Relaxed surfaces of LiPd3H4 (I4/mmm)

Miller indices refer to the conventional cell with roughly a = 4.0 Å, c = 8.1 Å. A slab's termination, or an adsorbate's site, needn't be the most stable one. Unless it was free, the lattice is the bulk crystal's, which may come from another functional.

A (112) slab (20 H, 5 Li and 15 Pd atoms), relaxed in r2SCAN:
40
Lattice="4.959 0 0 0 5.7423 0 0 0 25.9849" pbc="T T F"
H 0.919 4.183 7.314
H 3.228 2.986 7.448
Li 4.85 0.021 7.995
Pd 4.884 2.973 8.171
Pd 2.352 4.39 8.345
Pd 2.466 1.605 8.444
H 4.154 1.638 9.005
H 1.724 0.13 9.235
H 3.724 4.539 9.351
H 1.237 2.77 9.519
Pd 0.608 1.386 10.525
Li 3.202 2.848 10.631
Pd 0.642 4.25 10.653
Pd 3.103 5.7 10.703
H 4.804 5.693 11.525
H 0.176 2.793 11.759
H 2.669 1.292 11.977
H 2.601 4.124 12.094
Pd 4.114 1.315 12.992
Pd 1.634 2.757 12.992
Pd 4.114 4.193 12.992
Li 1.634 5.635 12.992
H 0.667 4.124 13.891
H 0.6 1.292 14.008
H 3.092 2.793 14.226
H 3.423 5.693 14.46
Pd 2.627 4.25 15.331
Pd 0.165 5.7 15.282
Li 0.067 2.848 15.354
Pd 2.661 1.386 15.46
H 2.032 2.77 16.465
H 4.503 4.539 16.634
H 1.544 0.13 16.75
H 4.074 1.638 16.98
Pd 0.803 1.605 17.541
Pd 0.917 4.39 17.64
Pd 3.343 2.973 17.814
Li 3.378 0.021 17.99
H 0.041 2.986 18.537
H 2.35 4.183 18.671

A (112) slab (20 H, 5 Li and 15 Pd atoms), relaxed in r2SCAN with the first 12 atoms held:
40
Lattice="4.959 0 0 0 5.7423 0 0 0 25.8921" pbc="T T F"
H 4.814 0 11.729
H 2.466 1.436 11.822
H 2.466 4.307 11.822
H 0.117 2.871 11.915
Li 1.634 0 12.992
Pd 4.114 1.436 12.992
Pd 1.634 2.871 12.992
Pd 4.114 4.307 12.992
H 3.152 2.871 14.07
H 0.803 1.436 14.163
H 0.803 4.307 14.163
H 3.413 0 14.256
H 3.212 2.871 7.398
H 0.924 1.636 7.468
H 0.924 4.106 7.468
Li 4.94 0 8.064
Pd 4.889 2.871 8.227
Pd 2.436 1.476 8.318
Pd 2.436 4.267 8.318
H 4.009 1.494 9.074
H 4.009 4.248 9.074
H 1.891 0 9.293
H 1.308 2.871 9.768
Pd 3.3 0 10.621
Li 3.329 2.871 10.625
Pd 0.844 1.423 10.696
Pd 0.844 4.319 10.696
Pd 0.054 0 15.255
Pd 2.521 1.432 15.35
Li 4.915 2.871 15.33
Pd 2.521 4.31 15.35
H 3.926 1.485 16.61
H 1.794 2.871 16.617
H 3.926 4.258 16.61
H 1.281 0 16.83
Pd 0.637 1.494 17.535
Pd 0.637 4.248 17.535
Pd 3.192 2.871 17.681
Li 3.161 0 17.839
H 4.852 2.871 18.538

A (101) slab (24 H, 6 Li and 18 Pd atoms), relaxed in r2SCAN:
48
Lattice="4.0604 0 0 0 9.0488 0 0 0 25.1661" pbc="T T F"
Li 0 0.155 7.264
H 2.03 0.255 7.425
H 0 2.109 8.004
Pd 2.03 1.896 8.106
H 2.03 6.472 8.215
Pd 0 6.405 8.257
H 2.03 3.608 8.662
Pd 0 3.655 8.797
H 0 8.016 8.78
Pd 2.03 8.22 8.887
H 2.03 0.755 9.844
Pd 2.03 5.311 9.768
Pd 0 1.061 9.95
H 0 5.194 9.856
H 2.03 7.576 10.644
Li 2.03 2.746 10.73
Li 0 7.276 10.722
H 0 2.608 11.044
Pd 0 4.424 11.622
H 2.03 4.639 11.557
Pd 2.03 0.034 11.658
H 0 0.254 11.704
Pd 2.03 6.319 12.451
H 2.03 1.6 12.599
H 0 6.507 12.567
Pd 0 1.788 12.715
Pd 2.03 3.683 13.544
H 2.03 7.853 13.462
Pd 0 8.073 13.508
H 0 3.468 13.609
H 2.03 5.499 14.122
Li 2.03 0.831 14.444
Li 0 5.361 14.436
H 0 0.531 14.522
Pd 2.03 7.046 15.217
H 2.03 2.913 15.31
H 0 7.352 15.322
Pd 0 2.796 15.398
Pd 0 8.935 16.279
H 2.03 0.092 16.386
Pd 2.03 4.452 16.369
H 0 4.5 16.504
Pd 2.03 1.702 16.909
H 0 1.635 16.951
Pd 0 6.211 17.06
H 2.03 5.998 17.162
H 0 7.853 17.741
Li 2.03 7.952 17.902

A (001) slab (12 H, 3 Li and 9 Pd atoms), relaxed in r2SCAN with the first 8 atoms held:
24
Lattice="4.0604 0 0 0 4.0604 0 0 0 24.5486" pbc="T T F"
H 2.03 2.03 11.183
Pd 2.03 0 11.344
Pd 0 2.03 11.344
H 0 0 11.504
Pd 0 0 13.365
H 2.03 0 13.365
H 0 2.03 13.365
Li 2.03 2.03 13.365
H 0 0 7.287
H 2.03 2.03 7.272
Pd 2.03 0 7.408
Pd 0 2.03 7.408
Li 0 0 9.321
Pd 2.03 2.03 9.315
H 2.03 0 9.502
H 0 2.03 9.502
H 0 0 15.218
Pd 2.03 0 15.376
Pd 0 2.03 15.376
H 2.03 2.03 15.551
Li 0 0 17.346
H 2.03 0 17.334
H 0 2.03 17.334
Pd 2.03 2.03 17.411
